Relaxed point defects in Hf7SiO16 (P1)

Each is one defect in a periodic cell, named by the atoms that it adds and removes. Nearby atoms may have rearranged, and its site needn't be the most stable one. Unless it was free, the lattice is the bulk crystal's, which may come from another functional.

Bi in place of one Hf atom (BiHf27O64Si4, charge -1), loosely relaxed in r2SCAN:
96
Lattice="-6.8453 7.3323 0.0054 -0.9916 -0.922 -10.0242 -7.7716 -7.3639 0.0145" pbc="T T T"
Hf -8.234 -0.985 -10.001
Hf -7.869 6.352 -10.012
O -4.961 -2.124 -9.241
O -10.184 -0.68 -9.169
O -2.945 -0.621 -9.212
O -6.269 3.003 -9.174
O -8.871 -6.047 -9.084
O -6.701 -4.4 -9.104
O -12.313 -2.09 -9.108
O -8.377 1.261 -9.137
O -4.909 0.747 -8.811
O -8.37 4.564 -8.771
O -8.794 -2.83 -8.707
O -10.439 2.86 -8.684
O -10.987 -4.467 -8.556
O -12.258 0.529 -8.593
O -14.536 -0.882 -8.32
O -7.132 -0.868 -8.314
Hf -3.376 -2.362 -7.898
Hf -6.73 1.161 -7.857
Hf -7.206 -6.228 -7.791
Hf -10.665 -2.399 -7.836
Hf -10.182 0.96 -7.801
Hf -2.844 1.017 -7.755
Hf -6.769 -2.76 -7.677
Hf -6.233 4.602 -7.739
O -6.882 2.873 -6.768
O -7.398 -4.493 -6.698
O -5.037 -3.014 -6.685
O -10.673 -0.747 -6.66
O -3.431 -0.705 -6.704
O -8.994 -6.551 -6.557
O -12.344 -3.002 -6.584
O -8.546 0.87 -6.614
O -9.632 3.826 -6.302
O -6.075 0.229 -6.15
O -10.091 -3.432 -6.09
O -13.375 0.164 -6.075
O -7.274 5.242 -6.086
O -7.712 -2.08 -5.992
O -11.151 1.781 -6.018
O -3.788 1.846 -5.979
Si -4.314 -3.976 -5.396
Si -11.593 -3.928 -5.242
Hf -7.989 3.469 -5.175
Hf -8.246 -7.737 -5.082
Hf -8.413 -3.88 -5.054
Hf -7.844 -0.27 -5.108
Hf -4.437 -0.007 -5.06
Hf -11.704 -0.129 -5.004
O -5.759 -3.879 -4.404
O -5.274 3.351 -4.289
O -11.588 -1.998 -4.144
O -4.317 -1.765 -4.113
O -9.589 -0.376 -4.065
O -7.559 1.759 -4.141
O -9.966 3.374 -4.074
O -8.139 -5.645 -3.998
O -2.216 -0.268 -4.044
O -10.365 -4.224 -3.875
O -6.371 -0.458 -3.673
O -13.631 -0.546 -3.626
O -7.701 4.811 -3.634
O -8.178 -2.589 -3.499
O -11.691 1.104 -3.441
O -4.239 1.081 -3.374
Hf -6.077 -2.409 -2.993
Hf -5.618 4.882 -2.927
Hf -2.754 -2.012 -2.825
Hf -2.251 1.366 -2.794
Hf -10.066 -2.009 -2.69
Bi -9.606 1.506 -2.663
Hf -6.071 1.469 -2.652
Hf -6.581 -5.939 -2.562
O -4.479 -2.569 -1.781
O -6.603 -4.133 -1.734
O -11.789 -2.652 -1.699
O -6.199 3.23 -1.722
O -8.362 -6.319 -1.583
O -7.7 0.971 -1.576
O -2.87 -0.434 -1.517
O -10.294 -0.436 -1.401
O -8.989 4.035 -1.264
O -6.649 5.665 -1.183
O -9.434 -3.23 -1.112
O -7.018 -1.69 -1.142
O -3.168 1.888 -1.03
O -12.717 0.483 -0.754
O -5.288 0.524 -0.796
O -10.685 1.929 -0.767
Hf -7.687 -3.377 -0.176
Si -3.674 0.366 -0.176
Hf -7.315 3.971 -0.17
Hf -3.973 -3.547 -0.139
Hf -3.491 3.613 -0.106
Si -11.086 0.355 -0.033

Bi in place of one Hf atom (BiHf27O64Si4, atomic moments summing to 0.9 μB), loosely relaxed in r2SCAN:
96
Lattice="-6.8453 7.3323 0.0054 -0.9916 -0.922 -10.0242 -7.7716 -7.3639 0.0145" pbc="T T T"
Hf -8.762 -8.275 -10.004
Hf -8.325 -0.96 -9.953
O -4.981 -2.075 -9.167
O -2.944 -0.63 -9.226
O -8.868 -6.073 -9.115
O -6.764 -4.334 -9.114
O -12.316 -2.021 -9.13
O -10.253 -0.623 -9.144
O -6.183 2.987 -9.091
O -8.398 1.182 -9.015
O -12.256 0.737 -8.758
O -4.921 0.712 -8.8
O -8.835 -2.753 -8.705
O -8.334 4.639 -8.679
O -10.91 -4.469 -8.649
O -10.526 2.879 -8.601
O -7.155 -0.857 -8.307
O -14.492 -0.839 -8.314
Hf -3.381 -2.385 -7.854
Hf -7.216 -6.182 -7.809
Hf -10.709 -2.356 -7.84
Hf -2.859 0.99 -7.794
Hf -6.703 1.15 -7.785
Hf -6.737 -2.743 -7.679
Hf -10.183 1.007 -7.711
Hf -6.267 4.628 -7.722
O -7.405 -4.474 -6.703
O -12.345 -3.04 -6.653
O -3.418 -0.718 -6.701
O -6.926 2.876 -6.729
O -9.014 -6.521 -6.578
O -5.057 -3.007 -6.593
O -10.73 -0.71 -6.632
O -8.54 0.849 -6.532
O -10.126 -3.464 -6.144
O -13.377 0.221 -6.097
O -6.073 0.205 -6.088
O -9.644 3.907 -6.109
O -7.757 -2.087 -6.024
O -3.848 1.787 -6.043
O -7.239 5.258 -6.026
O -11.131 1.827 -5.94
Si -11.618 -4.021 -5.344
Si -4.309 -3.914 -5.247
Hf -8.267 -7.686 -5.098
Hf -8.465 -3.885 -5.086
Hf -7.825 -0.339 -5.077
Hf -7.95 3.458 -5.096
Hf -4.415 -0.096 -5.029
Hf -11.735 -0.03 -4.976
O -5.271 3.448 -4.4
O -5.798 -3.993 -4.268
O -4.29 -1.977 -4.2
O -11.545 -1.846 -4.065
O -8.174 -5.625 -4.01
O -10.42 -4.264 -3.952
O -2.258 -0.274 -4.049
O -9.521 -0.232 -3.953
O -7.673 1.731 -3.981
O -9.932 3.142 -3.887
O -13.615 -0.468 -3.664
O -6.316 -0.512 -3.655
O -8.208 -2.537 -3.566
O -7.707 4.817 -3.571
O -4.281 1.085 -3.407
O -11.566 1.102 -3.317
Hf -5.552 4.929 -2.992
Hf -6.118 -2.451 -2.909
Hf -2.784 -2.029 -2.774
Hf -2.268 1.373 -2.795
Hf -10.049 -1.972 -2.673
Hf -9.566 1.418 -2.715
Hf -6.559 -5.864 -2.604
Hf -6.083 1.361 -2.573
O -6.031 3.199 -1.843
O -6.666 -4.107 -1.672
O -11.779 -2.588 -1.683
O -4.522 -2.579 -1.713
O -8.349 -6.31 -1.617
O -2.918 -0.441 -1.509
O -7.871 1.076 -1.545
O -10.208 -0.405 -1.427
O -9.103 3.986 -1.289
O -9.451 -3.299 -1.195
O -7.14 -1.648 -1.154
O -6.596 5.747 -1.223
O -10.543 1.881 -0.965
O -3.214 1.862 -1.034
O -12.681 0.549 -0.782
O -5.357 0.503 -0.785
Bi -7.263 3.946 -0.214
Hf -4.011 -3.698 -0.101
Hf -7.781 -3.339 -0.116
Si -11.042 0.39 -0.093
Si -3.695 0.352 -0.13
Hf -3.484 3.611 -0.148

C in place of one O atom (CHf28O63Si4, charge -2), loosely relaxed in r2SCAN:
96
Lattice="-6.8453 7.3323 0.0054 -0.9916 -0.922 -10.0242 -7.7716 -7.3639 0.0145" pbc="T T T"
Hf -8.278 -0.951 -9.961
O -4.957 -2.136 -9.254
O -2.945 -0.66 -9.241
O -8.883 -6.094 -9.108
O -6.753 -4.405 -9.104
O -12.299 -2.03 -9.119
O -8.337 1.294 -9.102
O -6.182 2.981 -9.138
O -10.077 -0.621 -8.997
O -4.908 0.698 -8.844
O -8.386 4.506 -8.818
O -8.81 -2.79 -8.685
O -10.917 -4.486 -8.638
O -12.272 0.521 -8.621
O -10.552 2.863 -8.54
O -14.546 -0.898 -8.374
O -7.107 -0.873 -8.319
Hf -3.372 -2.42 -7.906
Hf -7.219 -6.234 -7.794
Hf -10.678 -2.32 -7.816
Hf -2.846 0.96 -7.805
Hf -6.705 1.159 -7.844
Hf -6.24 4.591 -7.787
Hf -6.772 -2.788 -7.687
Hf -10.178 1.007 -7.715
O -7.446 -4.501 -6.69
O -12.33 -3.044 -6.668
O -3.462 -0.741 -6.747
O -6.883 2.87 -6.749
O -9.006 -6.617 -6.585
O -5.08 -3.017 -6.636
O -8.528 0.884 -6.564
O -10.684 -0.71 -6.545
O -10.109 -3.468 -6.16
O -9.642 3.924 -6.167
O -7.265 5.245 -6.153
O -13.363 0.189 -6.06
O -6.091 0.224 -6.102
O -3.849 1.77 -6.078
O -7.763 -2.07 -6.013
O -11.149 1.857 -5.928
Si -11.585 -4.052 -5.37
Si -4.323 -3.845 -5.261
Hf -7.946 3.482 -5.152
Hf -8.238 -7.784 -5.071
Hf -8.465 -3.873 -5.057
Hf -7.862 -0.29 -5.062
Hf -4.438 -0.13 -5.058
Hf -11.683 0.038 -4.919
O -5.186 3.484 -4.382
O -5.867 -3.983 -4.292
O -4.327 -2.049 -4.317
O -2.276 -0.276 -4.123
O -8.163 -5.645 -4.019
O -10.395 -4.348 -4.023
O -11.458 -1.772 -3.98
O -7.566 1.821 -4.02
O -9.93 3.185 -3.963
O -9.469 -0.08 -3.854
O -6.322 -0.505 -3.676
O -7.618 4.939 -3.735
O -8.25 -2.489 -3.558
O -13.56 -0.458 -3.639
O -4.292 1.059 -3.437
O -11.553 1.188 -3.254
Hf -5.504 4.938 -2.956
Hf -6.155 -2.431 -2.938
Hf -2.757 -2.121 -2.785
Hf -2.27 1.325 -2.843
Hf -6.578 -5.849 -2.613
Hf -9.996 -1.8 -2.571
Hf -6.08 1.419 -2.607
Hf -9.573 1.697 -2.478
O -4.563 -2.452 -1.768
O -5.998 3.213 -1.762
O -6.705 -4.092 -1.706
O -8.364 -6.339 -1.639
O -11.736 -2.52 -1.643
O -7.826 0.999 -1.586
O -2.887 -0.445 -1.548
C -8.995 3.743 -1.422
O -10.211 -0.284 -1.288
O -9.435 -3.231 -1.159
O -6.606 5.655 -1.24
O -7.15 -1.652 -1.142
O -3.192 1.865 -1.077
O -12.776 0.48 -0.787
O -5.329 0.496 -0.813
O -10.806 1.934 -0.847
Hf -7.283 3.922 -0.301
Hf -3.872 -3.519 -0.193
Si -3.686 0.337 -0.188
Hf -3.47 3.599 -0.157
Hf -7.747 -3.363 -0.094
Si -11.22 0.415 -0.054
Hf -6.899 7.242 -0.043

C in place of one O atom (CHf28O63Si4), loosely relaxed in r2SCAN:
96
Lattice="-6.8453 7.3323 0.0054 -0.9916 -0.922 -10.0242 -7.7716 -7.3639 0.0145" pbc="T T T"
Hf -8.263 -0.976 -9.957
C -12.026 0.78 -9.864
O -12.262 -2.203 -9.259
O -8.873 -6.081 -9.166
O -4.961 -2.078 -9.16
O -2.958 -0.619 -9.219
O -6.282 3.021 -9.184
O -6.758 -4.28 -9.128
O -8.312 1.252 -9.143
O -9.984 -0.713 -8.927
O -4.907 0.757 -8.811
O -8.784 -2.837 -8.693
O -10.216 2.984 -8.71
O -8.302 4.653 -8.743
O -10.944 -4.465 -8.597
O -14.328 -0.837 -8.514
O -12.049 1.045 -8.382
O -7.108 -0.85 -8.303
Hf -7.207 -6.163 -7.872
Hf -3.346 -2.351 -7.843
Hf -10.629 -2.35 -7.82
Hf -10.077 0.996 -7.807
Hf -2.871 1.027 -7.771
Hf -6.698 1.164 -7.838
Hf -6.247 4.62 -7.771
Hf -6.721 -2.743 -7.698
O -6.862 2.89 -6.758
O -8.98 -6.561 -6.652
O -7.402 -4.479 -6.72
O -3.433 -0.681 -6.686
O -12.343 -2.992 -6.641
O -5.018 -3.05 -6.639
O -10.681 -0.711 -6.586
O -8.477 0.902 -6.556
O -10.105 -3.423 -6.101
O -13.378 0.211 -6.128
O -6.044 0.244 -6.099
O -9.622 3.93 -6.11
O -7.281 5.275 -6.145
O -7.714 -2.075 -6.021
O -3.802 1.845 -5.976
O -11.07 1.817 -5.904
Si -11.63 -3.925 -5.292
Si -4.292 -3.941 -5.273
Hf -8.273 -7.712 -5.134
Hf -8.42 -3.864 -5.105
Hf -7.787 -0.313 -5.113
Hf -7.926 3.46 -5.149
Hf -4.411 -0.055 -4.999
Hf -11.717 -0.005 -5.022
O -5.796 -3.978 -4.311
O -5.319 3.449 -4.344
O -4.276 -1.939 -4.171
O -8.193 -5.636 -4.073
O -11.568 -1.887 -4.14
O -2.264 -0.257 -4.059
O -9.499 -0.215 -3.976
O -7.697 1.752 -3.971
O -10.404 -4.173 -3.871
O -9.918 3.162 -3.89
O -13.627 -0.481 -3.708
O -6.307 -0.478 -3.66
O -7.71 4.853 -3.675
O -8.188 -2.533 -3.567
O -4.29 1.129 -3.371
O -11.538 1.145 -3.271
Hf -6.087 -2.436 -2.927
Hf -5.637 4.94 -2.93
Hf -2.745 -2.073 -2.768
Hf -10.063 -2.046 -2.773
Hf -9.505 1.417 -2.766
Hf -2.283 1.388 -2.81
Hf -6.608 -5.875 -2.698
Hf -6.093 1.446 -2.546
O -8.377 -6.306 -1.658
O -6.698 -4.132 -1.75
O -4.477 -2.663 -1.75
O -11.813 -2.58 -1.696
O -6.203 3.241 -1.722
O -7.894 1.005 -1.566
O -2.919 -0.465 -1.501
O -10.238 -0.37 -1.54
O -9.019 3.819 -1.329
O -9.467 -3.213 -1.159
O -7.066 -1.663 -1.162
O -6.854 5.645 -1.236
O -12.832 0.158 -1.104
O -3.189 1.887 -1.031
O -5.328 0.531 -0.792
Si -11.348 0.001 -0.354
Hf -7.73 -3.355 -0.16
Si -3.678 0.373 -0.143
Hf -3.492 3.643 -0.121
Hf -7.37 3.987 -0.134
Hf -3.943 -3.59 -0.046
Hf -0.072 -0.033 -0.048

C in place of one O atom (CHf28O63Si4, charge +2), loosely relaxed in r2SCAN:
96
Lattice="-6.8453 7.3323 0.0054 -0.9916 -0.922 -10.0242 -7.7716 -7.3639 0.0145" pbc="T T T"
Hf -8.278 -0.908 -9.997
C -11.46 0.356 -9.765
O -12.259 -2.311 -9.317
O -8.855 -6.086 -9.158
O -6.76 -4.306 -9.166
O -2.953 -0.616 -9.214
O -10.268 -0.35 -9.158
O -6.264 3.009 -9.158
O -4.979 -2.063 -9.146
O -8.335 1.327 -9.037
O -8.905 -2.645 -8.755
O -4.903 0.753 -8.795
O -10.868 -4.467 -8.663
O -12.086 1.035 -8.67
O -8.322 4.64 -8.726
O -10.329 2.982 -8.629
O -14.307 -0.847 -8.498
O -7.156 -0.824 -8.326
Hf -7.244 -6.169 -7.83
Hf -10.712 -2.346 -7.812
Hf -3.359 -2.333 -7.826
Hf -2.882 1.027 -7.775
Hf -6.679 1.155 -7.801
Hf -6.694 -2.714 -7.728
Hf -6.307 4.603 -7.748
Hf -10.048 1.16 -7.56
O -7.405 -4.454 -6.763
O -12.367 -3.016 -6.664
O -3.395 -0.682 -6.67
O -10.731 -0.644 -6.693
O -6.9 2.882 -6.735
O -8.979 -6.546 -6.645
O -5.041 -3.001 -6.605
O -8.455 0.869 -6.471
O -10.126 -3.408 -6.133
O -7.724 -2.086 -6.075
O -13.374 0.227 -6.134
O -6.03 0.186 -6.085
O -9.628 3.906 -6.096
O -7.283 5.275 -6.093
O -3.816 1.841 -5.987
O -11.104 1.865 -5.888
Si -11.651 -3.929 -5.284
Hf -8.424 -3.858 -5.151
Si -4.306 -3.843 -5.197
Hf -8.284 -7.694 -5.118
Hf -7.93 3.452 -5.107
Hf -7.737 -0.395 -5.05
Hf -4.389 -0.089 -4.991
Hf -11.738 -0.033 -4.993
O -5.83 -4.01 -4.252
O -5.356 3.4 -4.332
O -11.605 -1.954 -4.229
O -4.265 -2.045 -4.207
O -8.21 -5.623 -4.092
O -9.554 -0.257 -4.069
O -2.264 -0.28 -4.038
O -7.689 1.701 -3.983
O -10.409 -4.168 -3.891
O -9.901 3.134 -3.848
O -13.612 -0.47 -3.702
O -8.168 -2.489 -3.629
O -6.259 -0.503 -3.619
O -7.715 4.821 -3.604
O -4.276 1.12 -3.384
O -11.55 1.116 -3.285
Hf -6.089 -2.449 -2.857
Hf -10.071 -2.126 -2.858
Hf -5.656 4.935 -2.944
Hf -9.504 1.352 -2.828
Hf -2.286 1.382 -2.797
Hf -6.622 -5.813 -2.737
Hf -2.745 -2.084 -2.726
Hf -6.075 1.477 -2.586
O -8.362 -6.319 -1.676
O -6.728 -4.122 -1.694
O -4.468 -2.719 -1.701
O -11.817 -2.54 -1.714
O -6.171 3.249 -1.701
O -10.206 -0.459 -1.628
O -7.906 1.067 -1.58
O -2.942 -0.462 -1.493
O -9.47 -3.266 -1.237
O -9 3.908 -1.217
O -6.739 5.68 -1.198
O -7.091 -1.641 -1.144
O -12.77 0.35 -1.028
O -3.215 1.885 -1.031
O -5.368 0.54 -0.791
Si -11.331 -0.171 -0.457
Hf -7.809 -3.316 -0.121
Si -3.697 0.379 -0.142
Hf -3.497 3.657 -0.138
Hf -7.288 3.994 -0.124
Hf -3.894 -3.687 -0.016
Hf -0.072 -0.003 -0.036

C in place of one O atom (CHf28O63Si4, charge +4), loosely relaxed in r2SCAN:
96
Lattice="-6.8453 7.3323 0.0054 -0.9916 -0.922 -10.0242 -7.7716 -7.3639 0.0145" pbc="T T T"
Hf -4.951 -4.139 -9.988
O -10.277 -0.221 -9.365
O -12.272 -2.283 -9.266
O -8.89 -6.067 -9.164
O -4.96 -2.202 -9.188
O -3.003 -0.636 -9.222
O -11.975 1.098 -9.152
O -6.796 -4.29 -9.103
O -6.268 3.023 -9.122
O -8.328 1.311 -9.032
O -8.97 -2.611 -8.783
O -4.904 0.775 -8.831
O -8.319 4.641 -8.704
O -10.931 -4.486 -8.615
O -10.311 2.99 -8.575
O -14.354 -0.824 -8.464
O -7.121 -0.838 -8.324
Hf -7.269 -6.167 -7.864
Hf -10.736 -2.416 -7.759
Hf -3.33 -2.356 -7.773
Hf -6.681 1.163 -7.799
Hf -2.888 1.018 -7.747
Hf -6.319 4.623 -7.708
Hf -6.739 -2.704 -7.634
Hf -10.05 1.189 -7.539
O -10.746 -0.631 -6.786
O -8.957 -6.509 -6.662
O -7.415 -4.464 -6.741
O -3.385 -0.679 -6.664
O -6.892 2.882 -6.719
O -12.389 -3.024 -6.596
O -5.05 -2.999 -6.588
O -8.463 0.914 -6.461
O -13.344 0.233 -6.178
O -10.138 -3.433 -6.094
O -6.034 0.188 -6.095
O -9.637 3.899 -6.059
O -7.298 5.267 -6.051
O -7.773 -2.074 -6.025
O -3.808 1.827 -5.957
O -11.111 1.86 -5.889
Hf -8.26 -7.666 -5.152
Si -11.665 -3.949 -5.235
Si -4.316 -3.846 -5.164
Hf -8.423 -3.896 -5.138
Hf -7.943 3.404 -5.107
Hf -7.744 -0.338 -5.039
Hf -11.732 -0.054 -4.996
Hf -4.401 -0.106 -4.991
O -5.357 3.332 -4.256
O -5.846 -4.04 -4.241
O -4.275 -2.078 -4.242
O -11.619 -1.994 -4.19
O -8.211 -5.645 -4.077
O -2.234 -0.334 -4.053
O -9.558 -0.278 -4.042
O -7.702 1.689 -3.963
O -10.412 -4.167 -3.837
O -9.924 3.116 -3.803
O -13.613 -0.485 -3.722
O -8.16 -2.538 -3.6
O -6.256 -0.5 -3.632
O -7.697 4.745 -3.57
O -4.245 1.07 -3.377
O -11.557 1.068 -3.286
Hf -5.731 4.926 -2.951
Hf -6.104 -2.447 -2.896
Hf -10.011 -2.145 -2.908
Hf -2.729 -2.09 -2.764
Hf -2.255 1.338 -2.81
Hf -6.602 -5.811 -2.717
Hf -9.546 1.347 -2.72
Hf -6.046 1.516 -2.62
O -8.333 -6.309 -1.663
O -6.713 -4.117 -1.682
O -4.483 -2.59 -1.747
O -10.182 -0.502 -1.605
O -7.839 1.075 -1.591
O -6.075 3.266 -1.647
O -11.901 -2.256 -1.54
O -2.89 -0.458 -1.51
O -9.549 -3.22 -1.198
O -7.081 -1.652 -1.155
O -9.03 3.978 -1.16
O -6.756 5.686 -1.186
O -3.18 1.893 -1.054
O -12.72 0.308 -0.99
Si -11.554 -0.792 -0.774
O -5.312 0.519 -0.796
Hf -7.827 -3.303 -0.154
Si -3.646 0.411 -0.196
Hf -3.521 3.59 -0.07
Hf -7.294 3.998 -0.1
Hf -7.213 0.004 -0.008
Hf -0.091 0.003 -0.02
C -10.148 1.458 0.009

C in place of one O atom (CHf28O63Si4, charge -1, atomic moments summing to 0.6 μB), loosely relaxed in r2SCAN:
96
Lattice="-6.8453 7.3323 0.0054 -0.9916 -0.922 -10.0242 -7.7716 -7.3639 0.0145" pbc="T T T"
Hf -8.299 -0.953 -9.972
O -12.249 -2.096 -9.304
O -6.798 -4.253 -9.2
O -2.938 -0.592 -9.187
O -6.263 3.049 -9.171
O -8.849 -6.071 -9.132
O -4.967 -2.019 -9.115
O -8.317 1.27 -9.139
O -10.083 -0.617 -9.008
O -4.919 0.776 -8.799
O -8.823 -2.77 -8.705
O -10.191 2.988 -8.695
O -8.302 4.689 -8.709
O -10.907 -4.443 -8.65
O -14.335 -0.806 -8.449
O -7.141 -0.839 -8.31
O -12.086 1.309 -8.29
Hf -10.671 -2.316 -7.868
Hf -7.157 -6.15 -7.817
Hf -3.353 -2.341 -7.82
Hf -6.721 1.17 -7.824
Hf -6.282 4.642 -7.761
Hf -6.713 -2.723 -7.714
Hf -10.153 1.031 -7.749
Hf -2.867 1.045 -7.75
O -6.923 2.904 -6.765
O -7.403 -4.449 -6.741
O -12.371 -2.995 -6.678
O -3.428 -0.671 -6.665
O -9.009 -6.513 -6.585
O -5.028 -3.063 -6.625
O -10.729 -0.706 -6.643
O -8.494 0.874 -6.557
O -10.129 -3.4 -6.127
O -13.4 0.223 -6.081
O -6.051 0.231 -6.104
O -9.631 3.935 -6.074
O -7.28 5.284 -6.103
O -7.712 -2.083 -6.025
O -3.843 1.874 -5.988
O -11.036 1.799 -5.825
Si -11.668 -3.877 -5.286
Si -4.285 -3.94 -5.22
Hf -8.294 -7.705 -5.096
Hf -8.45 -3.89 -5.147
Hf -7.81 -0.315 -5.099
Hf -7.932 3.45 -5.104
Hf -11.728 -0.07 -5.015
Hf -4.431 -0.053 -4.989
O -5.402 3.405 -4.355
O -5.787 -4.022 -4.258
O -11.628 -2.027 -4.256
O -4.304 -1.967 -4.184
O -8.2 -5.636 -4.056
O -9.565 -0.335 -4.051
O -2.287 -0.257 -4.031
O -7.687 1.716 -4.012
O -10.427 -4.214 -3.9
O -9.922 3.158 -3.832
O -13.64 -0.509 -3.673
O -6.319 -0.497 -3.655
O -8.18 -2.612 -3.586
O -7.746 4.854 -3.63
O -4.31 1.121 -3.362
O -11.59 1.036 -3.326
Hf -6.101 -2.446 -2.892
Hf -10.074 -2.186 -2.864
Hf -5.688 4.913 -2.921
Hf -2.296 1.379 -2.78
Hf -6.601 -5.847 -2.701
Hf -2.791 -2.059 -2.726
Hf -9.612 1.353 -2.74
Hf -6.134 1.451 -2.569
O -11.834 -2.673 -1.755
O -8.37 -6.316 -1.651
O -6.711 -4.136 -1.712
O -4.513 -2.62 -1.694
O -6.271 3.234 -1.716
O -10.187 -0.636 -1.615
O -7.906 0.98 -1.604
O -2.935 -0.43 -1.483
O -9.474 -3.336 -1.23
O -7.126 -1.661 -1.166
O -9.001 4.05 -1.218
O -6.738 5.675 -1.178
O -12.792 0.278 -1.027
O -3.228 1.881 -1.02
O -5.358 0.531 -0.783
C -10.641 1.74 -0.821
Si -11.21 0.047 -0.506
Hf -7.778 -3.343 -0.139
Si -3.716 0.384 -0.127
Hf -3.5 3.639 -0.137
Hf -7.361 4.025 -0.088
Hf -3.939 -3.677 -0.005
Hf -0.044 0.004 -0.017

C in place of one O atom (CHf28O63Si4, charge +1, atomic moments summing to 0.6 μB), loosely relaxed in r2SCAN:
96
Lattice="-6.8453 7.3323 0.0054 -0.9916 -0.922 -10.0242 -7.7716 -7.3639 0.0145" pbc="T T T"
Hf -8.27 -0.966 -9.951
C -11.973 0.759 -9.862
O -12.26 -2.213 -9.271
O -4.954 -2.156 -9.185
O -2.977 -0.633 -9.227
O -6.278 3.018 -9.185
O -8.882 -6.086 -9.135
O -6.757 -4.34 -9.14
O -8.31 1.257 -9.106
O -10.012 -0.662 -8.936
O -4.903 0.748 -8.809
O -8.788 -2.817 -8.694
O -10.229 2.95 -8.694
O -8.311 4.643 -8.739
O -10.924 -4.462 -8.62
O -14.328 -0.835 -8.517
O -12.079 0.999 -8.469
O -7.091 -0.865 -8.312
Hf -7.249 -6.176 -7.81
Hf -3.343 -2.361 -7.823
Hf -10.639 -2.338 -7.822
Hf -2.882 1.023 -7.773
Hf -6.684 1.151 -7.826
Hf -6.257 4.616 -7.772
Hf -6.729 -2.757 -7.695
Hf -10.059 1.005 -7.72
O -6.865 2.882 -6.76
O -7.416 -4.48 -6.713
O -12.347 -2.993 -6.656
O -3.434 -0.69 -6.689
O -8.994 -6.576 -6.628
O -5.025 -3.056 -6.634
O -10.701 -0.699 -6.588
O -8.464 0.879 -6.527
O -10.116 -3.419 -6.11
O -13.385 0.206 -6.113
O -6.041 0.222 -6.091
O -9.616 3.914 -6.103
O -7.281 5.271 -6.144
O -7.717 -2.087 -6.032
O -3.811 1.842 -5.987
O -11.078 1.825 -5.898
Si -11.642 -3.928 -5.305
Si -4.294 -3.917 -5.248
Hf -8.278 -7.734 -5.109
Hf -8.44 -3.861 -5.102
Hf -7.766 -0.346 -5.087
Hf -7.909 3.453 -5.145
Hf -4.406 -0.064 -4.997
Hf -11.725 -0.008 -4.999
O -5.33 3.45 -4.355
O -5.806 -3.996 -4.284
O -4.273 -1.983 -4.206
O -8.205 -5.632 -4.072
O -11.579 -1.891 -4.142
O -2.275 -0.264 -4.055
O -9.514 -0.225 -4
O -7.685 1.736 -3.974
O -10.409 -4.164 -3.877
O -9.908 3.16 -3.87
O -13.624 -0.474 -3.688
O -7.704 4.862 -3.672
O -8.185 -2.51 -3.582
O -6.287 -0.488 -3.644
O -4.289 1.133 -3.378
O -11.536 1.143 -3.265
Hf -6.101 -2.44 -2.911
Hf -5.636 4.937 -2.93
Hf -10.067 -2.055 -2.785
Hf -2.739 -2.065 -2.787
Hf -9.492 1.4 -2.802
Hf -2.283 1.393 -2.811
Hf -6.613 -5.849 -2.711
Hf -6.084 1.442 -2.539
O -8.373 -6.29 -1.653
O -6.682 -4.128 -1.718
O -11.812 -2.552 -1.689
O -4.478 -2.601 -1.743
O -6.195 3.242 -1.719
O -7.9 1.028 -1.559
O -2.907 -0.457 -1.512
O -10.217 -0.364 -1.548
O -9.032 3.857 -1.293
O -9.469 -3.232 -1.188
O -6.825 5.649 -1.224
O -7.084 -1.663 -1.15
O -12.823 0.22 -1.08
O -3.196 1.892 -1.036
O -5.323 0.521 -0.788
Si -11.342 -0.04 -0.381
Si -3.665 0.378 -0.161
Hf -7.761 -3.355 -0.147
Hf -3.493 3.65 -0.127
Hf -7.348 3.979 -0.124
Hf -3.925 -3.449 -0.035
Hf -0.083 -0.031 -0.049
